Relaxed surfaces of HfZrN2 (P4/mmm)

Miller indices refer to the conventional cell with roughly a = 3.2 Å, c = 4.5 Å. A slab's termination, or an adsorbate's site, needn't be the most stable one. Unless it was free, the lattice is the bulk crystal's, which may come from another functional.

A (110) slab (7 Hf, 14 N and 7 Zr atoms), relaxed in PBEsol:
28
Lattice="4.5266 0 0 0 4.5272 0 0 0 28.5799" pbc="T T F"
N 2.263 2.264 7.421
N 0 0 7.467
Hf 2.263 0 7.629
Zr 0 2.264 7.606
Hf 0 0 9.794
N 2.263 0 9.756
N 0 2.264 9.754
Zr 2.263 2.264 9.783
N 0 0 12.043
Hf 2.263 0 12.022
Zr 0 2.264 12.026
N 2.263 2.264 12.039
Hf 0 0 14.29
N 2.263 0 14.29
N 0 2.264 14.29
Zr 2.263 2.264 14.29
N 0 0 16.536
N 2.263 2.264 16.541
Hf 2.263 0 16.558
Zr 0 2.264 16.554
Hf 0 0 18.786
N 2.263 0 18.823
N 0 2.264 18.826
Zr 2.263 2.264 18.797
Hf 2.263 0 20.951
Zr 0 2.264 20.974
N 0 0 21.112
N 2.263 2.264 21.159

A (001) slab (3 Hf, 6 N and 3 Zr atoms), relaxed in PBEsol with the first 4 atoms held:
12
Lattice="3.2008 0 0 0 3.2008 0 0 0 26.3181" pbc="T T F"
Hf 0 0 12.027
N 1.6 1.6 12.027
N 0 0 14.291
Zr 1.6 1.6 14.291
N 1.6 1.6 7.429
Hf 0 0 7.633
N 0 0 9.754
Zr 1.6 1.6 9.79
Hf 0 0 16.526
N 1.6 1.6 16.562
Zr 1.6 1.6 18.7
N 0 0 18.858

A (210) slab (16 Hf, 32 N and 16 Zr atoms), relaxed in PBEsol:
64
Lattice="4.5272 0 0 0 14.3144 0 0 0 26.4516" pbc="T T F"
N 2.264 0.171 7.502
Hf 0 0.181 7.667
N 0 2.167 8.233
N 0 9.416 8.219
Zr 2.264 9.425 8.313
Zr 2.264 2.17 8.388
N 2.264 4.325 8.87
N 2.264 11.406 8.873
Hf 0 11.397 9.017
Hf 0 4.238 9.11
Zr 2.264 13.516 9.56
N 0 13.64 9.6
Zr 2.264 6.314 9.71
N 0 6.37 9.65
Hf 0 8.462 10.226
N 2.264 8.564 10.281
Hf 0 1.428 10.427
N 2.264 1.402 10.375
N 0 10.726 11.048
N 0 3.567 11.14
Zr 2.264 3.584 11.146
Zr 2.264 10.726 11.069
Hf 0 12.924 11.739
Hf 0 5.713 11.848
N 2.264 5.728 11.826
N 2.264 12.885 11.794
N 0 7.88 12.449
Zr 2.264 7.886 12.426
Zr 2.264 0.728 12.509
N 0 0.705 12.58
Hf 0 10.018 13.19
N 2.264 10.025 13.193
Hf 0 2.865 13.262
N 2.264 2.858 13.258
N 0 12.178 13.872
Zr 2.264 12.155 13.942
N 0 5.003 14.002
Zr 2.264 4.997 14.025
Hf 0 7.17 14.604
N 2.264 7.155 14.626
Hf 0 14.273 14.712
N 2.264 14.313 14.657
N 0 9.316 15.311
Zr 2.264 9.299 15.305
N 0 2.157 15.404
Zr 2.264 2.157 15.383
Hf 0 11.455 16.025
N 2.264 11.481 16.076
N 2.264 4.319 16.17
Hf 0 4.421 16.226
Zr 2.264 6.569 16.742
N 0 6.513 16.801
N 0 13.557 16.852
Zr 2.264 13.682 16.892
Hf 0 8.645 17.341
Hf 0 1.486 17.435
N 2.264 1.477 17.578
N 2.264 8.558 17.582
Zr 2.264 3.458 18.138
Zr 2.264 10.713 18.063
N 0 3.467 18.232
N 0 10.716 18.219
Hf 0 12.702 18.784
N 2.264 12.712 18.95
